Relaxed point defects in Dy5Si2BO13 (P21/m)

Each is one defect in a periodic cell, named by the atoms that it adds and removes. Nearby atoms may have rearranged, and its site needn't be the most stable one. Unless it was free, the lattice is the bulk crystal's, which may come from another functional.

Si in place of one O atom (B6Dy30O77Si13, charge +1, atomic moments summing to 0.6 μB), loosely relaxed in r2SCAN:
126
Lattice="-9.1554 -6.7213 -0.0571 4.5052 -6.7213 -7.9761 4.6501 -6.7213 8.0333" pbc="T T T"
Dy 2.303 -8.38 -7.945
O -2.736 -12.964 -6.034
O -2.529 -10.403 -5.997
Dy -0.054 -10.057 -5.702
O 3.794 -9.547 -5.604
O 1.518 -8.278 -5.594
Dy -0.09 -6.722 -5.165
O 3.791 -6.964 -5.102
Si -2.625 -11.702 -5.027
Si 2.98 -8.356 -4.872
O 1.522 -11.442 -4.733
O 1.566 -4.864 -4.73
O -1.157 -11.773 -4.316
O -0.868 -15.206 -4.132
O -3.747 -11.669 -3.87
O -0.714 -8.61 -3.94
O -3.45 -8.496 -3.803
O 5.631 -8.524 -3.8
O -6.166 -8.599 -3.288
O 2.917 -8.582 -3.265
Si -2.082 -15.226 -3.096
O 0.808 -13.295 -3.126
Si 1.464 -11.805 -3.145
Si 1.519 -5.042 -3.119
Si -2.03 -8.464 -3.014
O 0.701 -6.433 -2.85
Dy 4.499 -6.758 -2.562
Dy -4.626 -6.74 -2.581
Dy 4.572 -13.495 -2.536
O 2.955 -11.817 -2.503
Dy -4.61 -10.092 -2.358
Dy 4.51 -10.107 -2.439
O 2.996 -5.082 -2.45
O 0.724 -3.863 -2.355
O 0.576 -10.731 -2.308
O -2.176 -13.902 -2.151
Dy -1.487 -11.788 -2.066
O -2.032 -7.126 -2.095
O -2.127 -16.463 -2.028
Dy 1.259 -15.156 -1.928
O -2.158 -9.689 -1.945
Dy -8 -8.42 -1.882
Dy 1.088 -8.515 -1.846
Dy 7.962 -11.811 -1.654
Dy -1.214 -5.037 -1.734
O -3.746 -11.864 -1.2
O -3.702 -5.137 -1.213
O 5.14 -11.775 -1.079
O 4.8 -8.357 -0.99
O -4.294 -8.349 -0.987
O 4.922 -15.117 -0.917
O 2.9 -13.936 -0.83
O -6.351 -7.172 -0.817
O 2.859 -16.339 -0.681
O -6.338 -9.59 -0.713
O 2.808 -9.636 -0.72
O 2.695 -7.229 -0.721
B 3.503 -8.387 -0.259
B -5.601 -8.343 -0.277
B 3.608 -15.1 -0.228
O -0.032 -14.747 -0.052
Si 0.133 -12.988 -0.053
Dy 2.717 -11.802 -0.066
Dy 2.194 -5.041 -0.056
O 0.102 -18.239 0.009
Dy -2.381 -15.089 -0.002
O -0.057 -8.455 -0.025
O -0.008 -1.495 -0.023
Dy -2.259 -8.426 0.07
O 0.006 -5.139 0.054
B -3.623 -11.825 0.249
B -3.542 -5.102 0.237
B 5.675 -11.778 0.289
O 6.71 -12.809 0.451
O -2.857 -10.604 0.706
O 6.281 -10.477 0.719
O -2.811 -3.852 0.652
O -2.971 -13.038 0.82
O -2.776 -6.275 0.777
O -4.942 -11.763 0.925
O -4.849 -5.102 0.943
O 3.701 -15.031 1.22
O 4.501 -11.976 1.2
O 3.697 -8.407 1.195
O -5.451 -8.318 1.171
Dy -7.941 -8.376 1.72
Dy 1.224 -8.445 1.741
Dy -1.087 -18.414 1.791
Dy 1.286 -15.033 1.881
O 2.111 -10.606 1.93
Dy -1.144 -5.007 1.869
Dy -1.304 -11.734 1.971
O 2.029 -3.772 2.002
O 2.059 -6.357 2.085
O -0.64 -16.274 2.378
Dy -4.635 -10.081 2.381
O -0.659 -9.674 2.439
O -2.972 -15.093 2.474
O 2.328 -13.197 2.532
Dy 4.64 -10.066 2.464
O -2.965 -8.461 2.491
Dy -4.462 -6.724 2.519
Dy 4.528 -6.719 2.498
O -0.683 -7.082 2.741
O -0.7 -13.718 2.899
Si 1.99 -5.033 3.042
Si -1.491 -15.12 3.133
Si 2.07 -11.713 3.135
Si -1.465 -8.445 3.119
O -3.088 -11.745 3.252
O 3.415 -5.002 3.822
O 3.484 -11.487 3.931
O 3.954 -8.44 4.017
O 0.707 -4.994 4.014
O 0.784 -11.664 4.09
O 1.242 -8.557 4.164
O -1.433 -8.584 4.737
Si -3.053 -11.747 4.875
Si 2.653 -8.434 4.964
O -3.855 -13.042 5.421
O -3.853 -10.446 5.397
O -1.54 -11.752 5.473
Dy 0.112 -10.116 5.642
O 2.487 -7.076 5.852
O 2.644 -9.641 6.069
Dy -2.24 -11.764 7.922

Si in place of one O atom (B6Dy30O77Si13, charge +5, atomic moments summing to 0.6 μB), loosely relaxed in r2SCAN:
126
Lattice="-9.1554 -6.7213 -0.0571 4.5052 -6.7213 -7.9761 4.6501 -6.7213 8.0333" pbc="T T T"
Dy 2.284 -8.332 -7.973
O -2.673 -13.02 -6.045
O -2.529 -10.468 -5.955
O 1.545 -8.306 -5.567
Dy 0.051 -10.125 -5.515
O 3.798 -9.687 -5.3
O 3.87 -7.038 -5.318
Dy -0.052 -6.734 -5.16
Si -2.588 -11.773 -5.013
Si 3.01 -8.331 -4.852
O 1.651 -5.074 -4.785
O 1.474 -11.938 -4.58
O -1.113 -11.857 -4.301
O -0.703 -15.069 -3.982
O -0.703 -8.566 -3.919
O -3.614 -11.726 -3.768
O -3.465 -8.428 -3.807
O 5.706 -8.431 -3.815
O 2.932 -8.363 -3.226
Si 1.551 -5.054 -3.166
Si -2.033 -15.132 -3.073
Si 1.419 -11.852 -2.967
Si -2.042 -8.375 -3.032
O 0.608 -6.336 -2.797
O 0.741 -3.718 -2.748
Dy 4.498 -10.044 -2.598
Dy -4.672 -10.019 -2.499
Dy 4.523 -6.719 -2.463
O 2.921 -11.928 -2.372
O 0.559 -10.621 -2.388
Dy -4.562 -6.698 -2.384
O 2.983 -5.075 -2.43
O 0.543 -13.142 -2.225
O -2.087 -16.44 -2.087
Dy 1.127 -15.537 -2.074
O -2.211 -13.84 -2.084
Dy -1.636 -11.681 -2.128
O -2.07 -7.051 -2.081
O -2.16 -9.602 -1.965
Dy -7.991 -8.407 -1.878
Dy 1.049 -8.423 -1.825
Dy -1.187 -4.963 -1.824
Dy 7.946 -11.801 -1.714
O -3.77 -11.684 -1.202
O -3.681 -4.931 -1.222
O 5.089 -11.679 -1.057
O 4.732 -15.043 -0.956
O -4.308 -8.416 -0.959
O 4.778 -8.399 -0.992
O -6.365 -9.615 -0.792
O 2.734 -9.569 -0.827
O 2.712 -16.248 -0.652
O -6.335 -7.2 -0.721
Si 0.315 -13.361 -0.566
O 2.73 -7.203 -0.627
O -0.209 -14.87 -0.358
B -5.617 -8.429 -0.264
B 3.482 -8.422 -0.258
O 0.128 -18.018 -0.114
B 3.727 -15.459 -0.098
Dy -2.442 -15.127 -0.019
O 1.778 -13.427 0.041
Dy 2.894 -11.545 -0.021
O -0.077 -8.562 0.038
Dy 2.26 -5.05 -0.011
O 0.036 -5.031 -0.02
O -0.054 -1.584 -0.014
Dy -2.269 -8.387 0.051
B -3.52 -11.728 0.23
B -3.539 -4.978 0.224
B 5.708 -11.73 0.299
O 6.719 -12.786 0.379
O -2.706 -12.928 0.593
O -2.821 -6.219 0.701
O -2.757 -10.54 0.768
O 6.345 -10.481 0.756
O -2.802 -3.793 0.775
O -4.859 -4.986 0.915
O -4.807 -11.771 0.968
O 3.771 -15.181 1.237
O 3.673 -8.619 1.21
O -5.472 -8.464 1.191
O 4.551 -11.923 1.258
Dy -1.039 -18.419 1.715
Dy -7.969 -8.432 1.725
O 1.577 -10.914 1.759
Dy 1.203 -8.498 1.773
Dy -1.137 -5.041 1.805
Dy 1.35 -15.121 1.868
Dy -1.16 -11.726 1.906
O 2.071 -6.391 2.029
O 2.09 -3.8 2.034
O -0.532 -13.847 2.327
Dy -4.563 -6.749 2.301
O -2.899 -15.047 2.38
Dy 4.54 -6.782 2.405
Dy -4.567 -10.12 2.48
O -2.977 -8.39 2.492
O -0.627 -16.399 2.637
O 2.387 -13.332 2.629
O -0.621 -7.137 2.623
Dy 4.852 -10.076 2.668
O -0.754 -9.759 2.913
Si -1.408 -15.029 3.045
Si 2.043 -5.093 3.022
Si 1.962 -11.838 3.069
O -2.859 -12.181 3.212
Si -1.516 -8.356 3.187
O 3.334 -11.339 3.797
O 3.473 -5.143 3.789
O 4.002 -8.338 4.033
O 0.78 -5.028 4.027
O 0.698 -11.831 4.077
O 1.278 -8.511 4.138
O -1.488 -14.911 4.671
Si -2.969 -11.925 4.801
O -1.554 -8.219 4.831
O -3.827 -10.542 4.873
Si 2.691 -8.391 4.953
Dy 0.105 -10.096 5.388
Dy 0.175 -6.7 5.364
O -3.837 -13.005 5.611
O -1.55 -11.699 5.565
O 2.444 -7.054 5.864
O 2.627 -9.588 6.058
Dy -2.26 -11.826 7.938

Si in place of one O atom (B6Dy30O77Si13, charge -1, atomic moments summing to 0.6 μB), loosely relaxed in r2SCAN:
126
Lattice="-9.1554 -6.7213 -0.0571 4.5052 -6.7213 -7.9761 4.6501 -6.7213 8.0333" pbc="T T T"
Dy 2.267 -8.423 -7.942
O -2.572 -13.07 -6.039
O -2.63 -10.493 -5.982
Dy 0.024 -10.104 -5.485
O 1.555 -8.381 -5.541
O 3.868 -7.168 -5.517
O 3.808 -9.771 -5.27
Si -2.608 -11.801 -5.018
Si 3.038 -8.4 -4.871
O 1.514 -5.225 -4.769
O 1.598 -12.233 -4.739
O -1.146 -11.82 -4.288
O -0.829 -8.334 -4.133
O -0.7 -15.03 -4.007
O -3.405 -15.073 -3.85
O -3.793 -11.83 -3.933
O -3.51 -8.215 -3.882
O 0.926 -10.267 -3.306
O 3.073 -8.255 -3.258
Si 1.543 -11.764 -3.186
Si 1.501 -5.092 -3.153
Si -2.072 -8.337 -3.126
Si -1.99 -15.094 -3.05
O 0.691 -3.715 -2.832
Dy -4.633 -10.053 -2.597
O 3.001 -11.728 -2.458
Dy 4.6 -10.058 -2.505
O 2.997 -5.035 -2.52
Dy -4.563 -13.429 -2.433
Dy -4.582 -6.706 -2.372
O 0.732 -6.306 -2.416
Dy 4.576 -13.428 -2.34
O 0.65 -12.791 -2.295
O -2.249 -9.716 -2.283
O -2.057 -16.415 -2.102
O -2.054 -13.848 -1.998
O -2.091 -7.164 -1.997
Dy -1.361 -11.716 -1.947
Dy 1.256 -8.494 -1.899
Dy 1.112 -15.038 -1.832
Dy -1.211 -5.087 -1.777
Dy 1.12 -1.685 -1.85
Dy 7.947 -11.748 -1.692
O -3.759 -11.7 -1.191
O 5.439 -11.691 -1.157
O -3.705 -4.969 -1.215
O -4.326 -8.474 -0.987
O 4.966 -8.391 -0.953
O 4.853 -15.181 -0.946
O 2.767 -16.335 -0.769
O -6.414 -9.651 -0.809
O 2.998 -9.634 -0.827
O 2.824 -13.919 -0.654
O -6.36 -7.224 -0.721
O 2.896 -7.221 -0.718
B -5.644 -8.478 -0.291
B 3.655 -8.432 -0.253
B 3.544 -15.175 -0.239
Dy 2.392 -11.721 -0.08
O 0.039 -8.277 -0.091
Dy 2.201 -5.123 -0.083
O 0.045 -18.448 0.032
O -0.018 -15.191 -0.006
Si 0.025 -10.3 -0.022
Dy -2.254 -8.518 0.037
O 0.008 -4.983 0.013
O -0.047 -1.739 -0.04
Dy -2.222 -15.082 0.082
B -3.546 -5.025 0.229
B -3.665 -11.745 0.264
B 5.65 -11.707 0.289
O -2.824 -6.283 0.641
O -2.889 -12.957 0.712
O 6.36 -12.965 0.709
O 6.451 -10.546 0.761
O -2.779 -3.859 0.783
O -4.983 -11.821 0.942
O -3.055 -10.536 0.862
O -4.858 -5.02 0.93
O 4.353 -11.686 1.027
O 3.706 -15.204 1.208
O -5.5 -8.51 1.161
O 3.769 -8.479 1.196
Dy -7.957 -8.448 1.691
Dy 1.223 -15.092 1.775
Dy 1.231 -8.515 1.844
Dy -1.128 -5.157 1.834
Dy 8.031 -11.776 1.89
Dy -1.286 -11.731 1.904
O 2.072 -12.966 1.964
O 2.029 -6.384 2.001
O 2.029 -3.806 2.075
Dy -4.567 -6.778 2.298
O -0.714 -13.893 2.401
Dy 4.59 -13.474 2.385
O 2.322 -10.378 2.419
O -0.676 -7.359 2.374
Dy 4.548 -6.766 2.432
O -2.983 -15.152 2.5
Dy -4.62 -10.135 2.483
O -3.01 -8.473 2.457
Dy 4.621 -10.117 2.652
O -0.689 -16.485 2.832
Si 1.975 -5.122 3.035
Si -1.491 -15.103 3.144
Si 2.074 -11.815 3.127
O -0.873 -9.897 3.207
Si -1.566 -8.427 3.199
O -3.086 -11.917 3.263
O 3.392 -5.129 3.834
O 3.507 -12.018 3.888
O 3.885 -8.327 4.014
O 0.695 -5.152 4.009
O 0.818 -11.861 4.121
O 1.179 -8.346 4.245
O -1.512 -14.952 4.759
O -1.596 -8.051 4.776
Si -3.046 -11.777 4.876
Si 2.621 -8.377 5.005
O -3.825 -10.413 5.282
O -3.864 -13.005 5.538
O -1.552 -11.788 5.524
Dy -0.013 -10.08 5.451
O 2.616 -9.692 5.965
O 2.551 -7.114 6.039
Dy -2.274 -11.766 7.927

Si in place of one O atom (B6Dy30O77Si13, charge -3, atomic moments summing to 0.7 μB), loosely relaxed in r2SCAN:
126
Lattice="-9.1554 -6.7213 -0.0571 4.5052 -6.7213 -7.9761 4.6501 -6.7213 8.0333" pbc="T T T"
O -2.617 -13.086 -6.081
O -2.636 -10.513 -6.006
Dy 0.029 -10.125 -5.483
O 1.549 -8.402 -5.54
O 3.853 -7.184 -5.442
O 3.793 -9.79 -5.241
Si -2.634 -11.827 -5.051
O 1.577 -12.095 -4.815
Si 3.01 -8.425 -4.827
O 1.529 -5.265 -4.766
O -1.168 -11.87 -4.345
O -0.884 -8.351 -4.239
O -0.764 -15.08 -4.069
O -3.83 -11.864 -3.98
O -3.481 -8.245 -3.878
O -3.441 -15.088 -3.825
Si 1.501 -11.764 -3.219
O 0.794 -10.305 -3.228
O 2.994 -8.304 -3.214
Si 1.506 -5.072 -3.156
Si -2.008 -15.126 -3.057
Si -2.01 -8.383 -3.087
O 0.745 -3.654 -2.922
Dy -4.632 -10.058 -2.594
O 0.63 -12.924 -2.49
O 2.961 -11.748 -2.493
Dy 4.559 -10.066 -2.498
O 2.992 -5.047 -2.505
Dy 4.557 -13.441 -2.4
O -2.37 -9.809 -2.35
Dy -4.547 -6.725 -2.391
Dy 4.558 -6.723 -2.384
O 0.708 -6.236 -2.374
O -2.056 -16.438 -2.1
O -2.214 -7.095 -2.071
O -2.021 -13.883 -2.001
Dy -1.353 -11.747 -2.021
Dy 1.09 -15.06 -1.793
Dy -1.222 -5.091 -1.753
Dy 1.132 -1.692 -1.823
Dy 7.938 -11.757 -1.664
Dy 1.124 -8.485 -1.714
O -3.74 -11.75 -1.204
O -3.723 -4.936 -1.236
O 5.388 -11.722 -1.137
O 4.854 -15.172 -0.979
O -4.315 -8.483 -0.985
O 4.986 -8.409 -0.977
O 2.779 -16.354 -0.751
O -6.421 -9.651 -0.805
O 3.021 -9.647 -0.797
O 2.815 -13.93 -0.657
O -6.34 -7.217 -0.747
O 2.947 -7.221 -0.7
B 3.555 -15.183 -0.251
B -5.627 -8.477 -0.303
B 3.683 -8.443 -0.25
Dy -2.012 -8.529 -0.151
Dy 2.473 -11.727 -0.061
Dy 2.142 -5.199 -0.071
O 0.048 -18.451 0.043
O -0.015 -15.205 0.045
Si 0.075 -10.578 -0.022
O 0.01 -4.675 -0.015
Dy -2.243 -1.704 0.032
O -0.053 -1.626 -0.017
Dy -2.226 -15.093 0.09
O 0.094 -7.586 0.087
B -3.647 -11.75 0.249
B -3.54 -5.007 0.207
B 5.664 -11.725 0.301
O -2.754 -6.235 0.587
O -2.898 -12.979 0.735
O 6.39 -12.978 0.703
O 6.496 -10.568 0.733
O -3.025 -10.543 0.842
O -2.808 -3.826 0.758
O -4.986 -11.813 0.913
O -4.851 -5.054 0.915
O 4.405 -11.688 1.08
O 3.743 -15.21 1.183
O -5.515 -8.492 1.151
O 3.843 -8.483 1.19
Dy 1.271 -15.096 1.831
Dy 1.086 -8.501 1.809
Dy -1.11 -5.176 1.768
Dy 1.174 -1.745 1.765
Dy -1.299 -11.763 1.941
Dy 8.053 -11.802 1.907
O 2.154 -12.998 1.994
O 2.037 -6.38 2.04
O 2.04 -3.805 2.093
O 2.326 -10.38 2.345
Dy -4.545 -6.791 2.29
O -0.696 -13.912 2.418
Dy 4.589 -13.486 2.413
Dy -4.616 -10.126 2.418
Dy 4.541 -6.762 2.411
O -2.97 -15.153 2.501
O -3.014 -8.45 2.52
O -0.683 -7.236 2.642
Dy 4.618 -10.103 2.679
O -0.707 -16.514 2.865
Si 2.082 -11.795 3.103
O -0.82 -9.847 3.113
Si 2.004 -5.108 3.064
Si -1.484 -15.117 3.156
O -3.116 -11.894 3.278
Si -1.584 -8.421 3.254
O 3.429 -5.114 3.84
O 3.503 -11.952 3.904
O 3.884 -8.304 4.006
O 0.799 -11.84 4.066
O 0.754 -5.119 4.07
O 1.185 -8.387 4.262
O -1.511 -14.94 4.765
Si -3.066 -11.777 4.889
O -1.594 -8.206 4.861
Si 2.63 -8.373 5.004
O -3.835 -10.427 5.347
Dy -0.031 -10.083 5.435
O -1.554 -11.786 5.491
O -3.861 -13.011 5.564
O 2.68 -9.67 5.986
O 2.535 -7.1 6.021
Dy -2.272 -11.784 7.906

Si in place of one O atom (B6Dy30O77Si13, charge -5, atomic moments summing to 0.7 μB), loosely relaxed in r2SCAN:
126
Lattice="-9.1554 -6.7213 -0.0571 4.5052 -6.7213 -7.9761 4.6501 -6.7213 8.0333" pbc="T T T"
Dy 2.32 -8.424 -7.832
O -2.619 -10.443 -6.063
O -2.659 -13.02 -5.964
O 3.764 -9.56 -5.671
Dy -0.044 -10.051 -5.564
O 1.517 -8.381 -5.456
Si -2.657 -11.699 -5.031
O 3.78 -7.011 -5.048
O 1.583 -11.515 -4.76
Si 3.001 -8.421 -4.811
O -0.976 -15.189 -4.26
O -1.214 -11.691 -4.287
O -3.908 -11.629 -4.02
O -0.825 -8.506 -4.043
O 5.556 -8.679 -3.848
O -3.51 -8.345 -3.773
Si -2.159 -15.161 -3.188
O 0.785 -13.297 -3.24
O -6.338 -8.773 -3.247
O 2.981 -8.705 -3.218
Si 1.36 -5.006 -3.223
Si 1.48 -11.823 -3.146
Si -2.066 -8.425 -3.035
O 0.976 -6.599 -3.016
O 0.584 -10.587 -2.584
Dy -4.661 -6.676 -2.565
O -2.385 -13.732 -2.473
Dy 4.611 -13.463 -2.477
Dy 4.412 -6.741 -2.542
O 2.927 -5.047 -2.476
O 2.956 -11.816 -2.445
Dy -4.677 -10.092 -2.446
Dy 4.561 -10.123 -2.297
O -2.087 -16.312 -2.051
O 0.777 -3.944 -2.093
Dy -1.386 -11.817 -1.976
O -2.183 -9.711 -2.035
O -1.936 -7.194 -1.982
Dy -1.34 -5.017 -1.942
Dy 1.108 -8.499 -1.848
Dy 1.1 -1.672 -1.82
Dy -1.149 -18.362 -1.652
Dy 1.227 -15.028 -1.689
O -3.803 -11.831 -1.246
O 5.462 -11.845 -1.151
O -3.779 -5.093 -1.137
O 5.043 -15.143 -0.964
O -4.319 -8.333 -1.036
O 4.826 -8.358 -0.926
O 3.085 -13.904 -0.778
O 2.715 -7.218 -0.756
O -6.363 -7.111 -0.845
O 3.004 -16.329 -0.709
O 2.805 -9.642 -0.666
O -6.375 -9.528 -0.699
B -5.616 -8.305 -0.313
B 3.742 -15.12 -0.237
B 3.518 -8.374 -0.23
Dy 2.067 -4.983 -0.218
Dy 2.25 -18.38 -0.072
Si 0.059 -13.007 -0.086
O 0.127 -18.768 0.028
O 0.125 -15.896 -0.032
Dy -2.031 -15.019 0.03
Dy 2.486 -11.866 0.025
O -0.053 -8.52 0.002
Dy -2.266 -8.428 0.039
O -0.106 -5.299 -0.025
O -0.002 -1.627 0.014
B -3.702 -11.794 0.203
B 5.78 -11.816 0.3
B -3.596 -5.079 0.288
O 6.647 -10.634 0.55
O -2.963 -10.539 0.649
O -2.831 -3.858 0.702
O -3.078 -12.999 0.786
O 6.512 -13.002 0.798
O -2.86 -6.293 0.801
O -5.042 -11.732 0.862
O -4.892 -5.059 1.009
O 4.517 -11.747 1.061
O -5.447 -8.279 1.125
O 3.871 -15.084 1.194
O 3.63 -8.347 1.223
Dy 1.14 -14.996 1.735
Dy -7.94 -8.381 1.726
Dy 1.212 -8.481 1.79
Dy -1.149 -5.039 1.815
Dy -0.995 -18.352 1.853
Dy -1.311 -11.828 1.893
O 1.922 -3.8 1.921
O 2.018 -6.374 2.108
O 2.254 -10.478 2.179
O 2.422 -13.078 2.339
Dy -4.657 -10.062 2.301
O -3.02 -15.097 2.411
O -0.641 -16.173 2.545
Dy 4.556 -10.075 2.504
O -2.98 -8.465 2.491
Dy -4.499 -6.705 2.531
Dy 4.521 -6.686 2.454
O -0.661 -9.703 2.598
Dy 4.622 -13.386 2.681
O -0.706 -7.111 2.678
Si 1.39 -11.819 2.794
Si 1.941 -5.022 3.011
Si -1.607 -15.066 3.218
O -3.162 -11.58 3.204
Si -1.5 -8.439 3.164
O 6.417 -11.339 3.274
O -1.067 -13.545 3.394
O 3.363 -4.926 3.787
O 0.663 -4.987 3.996
O 4.158 -11.612 4.056
O 3.994 -8.413 4.07
O 1.284 -8.422 4.234
O 1.387 -11.736 4.483
Si -3.041 -11.688 4.814
O -1.443 -8.487 4.781
Si 2.705 -8.353 5.03
O -3.792 -13.038 5.281
O -1.513 -11.644 5.393
O -3.834 -10.449 5.487
Dy 0.15 -10.091 5.568
O 2.641 -7.017 5.945
O 2.7 -9.589 6.091

Si in place of one Dy atom (B6Dy29O78Si13, charge +1), loosely relaxed in r2SCAN:
126
Lattice="-9.1554 -6.7213 -0.0571 4.5052 -6.7213 -7.9761 4.6501 -6.7213 8.0333" pbc="T T T"
Dy 2.331 -8.359 -7.893
O -2.627 -13.06 -6.034
O -2.617 -10.488 -6.017
O 3.787 -7.472 -5.611
Dy -0.149 -10.074 -5.477
O 1.471 -8.533 -5.484
O 3.605 -10.18 -5.378
Si -2.723 -11.781 -5.027
O 1.627 -11.781 -4.953
Si 2.987 -8.711 -4.907
O 1.494 -5.074 -4.625
O -1.297 -11.772 -4.232
O -0.804 -15.169 -4.087
O -4.025 -11.822 -4.077
O -0.785 -8.345 -4.029
O 5.676 -8.453 -3.772
O -3.466 -8.446 -3.786
Si 1.581 -11.772 -3.295
O 3.051 -8.516 -3.288
Si -2.037 -15.152 -3.062
Si -2.032 -8.372 -3.019
Si 1.468 -5.068 -3
O 0.699 -13.068 -2.86
O 0.7 -10.469 -2.886
O 2.993 -11.768 -2.508
Dy -4.601 -6.714 -2.502
Dy 4.62 -13.414 -2.376
Dy -4.611 -10.097 -2.423
Dy 4.605 -10.121 -2.397
Dy 4.557 -6.749 -2.378
O 0.654 -6.329 -2.383
O 2.975 -5.065 -2.378
O 0.658 -3.809 -2.372
O -2.079 -13.845 -2.084
O -2.071 -16.408 -2.018
O -1.999 -9.657 -2.009
O -2.134 -7.075 -2.034
Dy 1.186 -15.088 -1.876
Dy -1.156 -11.777 -1.864
Dy 1.176 -8.454 -1.88
Dy -8.002 -8.384 -1.925
Dy 7.978 -11.758 -1.787
Dy -1.239 -5.033 -1.62
O -3.63 -11.771 -1.259
O -3.737 -5.029 -1.197
O 5.443 -11.769 -1.067
O -4.282 -8.386 -0.977
O 4.89 -15.12 -0.88
O 4.874 -8.419 -0.912
O -6.346 -7.181 -0.787
O 2.824 -16.315 -0.742
O 2.827 -13.894 -0.7
O -6.34 -9.614 -0.735
O 2.807 -9.629 -0.687
O 2.811 -7.21 -0.691
B -5.598 -8.387 -0.283
B 3.559 -15.117 -0.212
B 3.562 -8.414 -0.21
O 0 -15.049 -0.063
O 0.068 -11.709 -0.059
O 0.019 -8.316 -0.08
O 0.009 -1.812 -0.066
O -0.001 -18.536 0.016
Dy 2.285 -11.765 -0.011
Dy -2.2 -15.141 0.05
Dy -2.17 -8.426 0.051
Dy 2.146 -5.043 0.057
B -3.519 -11.766 0.196
B -3.563 -5.036 0.23
B 5.611 -11.766 0.36
O -0.295 -5.042 0.506
O -2.764 -12.953 0.709
O -2.802 -10.534 0.696
O -2.69 -6.173 0.724
O -2.677 -3.91 0.732
O 6.366 -10.572 0.85
O 6.33 -12.996 0.855
O -4.861 -11.771 0.862
O -4.838 -5.034 0.958
O 4.299 -11.758 1.069
O 3.668 -15.136 1.242
O -5.456 -8.368 1.164
O 3.724 -8.408 1.239
Dy -7.918 -8.448 1.668
Dy 1.265 -8.374 1.717
Si -1.547 -5.053 1.666
Dy 1.181 -15.103 1.78
Dy -1.101 -11.673 1.804
Dy 8.01 -11.837 1.924
O 2.065 -10.462 2.048
O 2.069 -13.027 2.073
O 2.108 -6.323 2.07
O 2.092 -3.769 2.06
Dy -4.523 -13.425 2.414
Dy -4.531 -10.067 2.377
O -0.685 -9.351 2.386
O -0.683 -16.39 2.501
O -2.971 -15.103 2.48
Dy 4.588 -13.461 2.503
Dy 4.611 -10.077 2.514
O -3.008 -8.284 2.466
Dy -4.632 -6.731 2.485
O -0.675 -13.787 2.631
O -0.89 -6.635 2.562
Si -1.474 -15.116 3.115
Si 2.017 -11.734 3.077
Si -1.498 -8.099 3.056
Si 2.065 -5.042 3.085
O -2.931 -11.677 3.2
O -5.589 -11.745 3.688
O 3.44 -11.746 3.868
O 0.713 -11.69 4.023
O 3.936 -8.423 4.032
O 1.225 -8.336 4.203
O 1.017 -5.05 4.284
O -1.484 -15.18 4.74
O -1.434 -8.26 4.678
Si -2.985 -11.721 4.822
Si 2.65 -8.41 5
O -3.797 -13.035 5.312
O -3.801 -10.443 5.396
O -1.511 -11.736 5.51
Dy 0.067 -10.042 5.567
O 2.523 -9.711 5.984
O 2.633 -7.145 6.043
Dy -2.283 -11.751 7.914
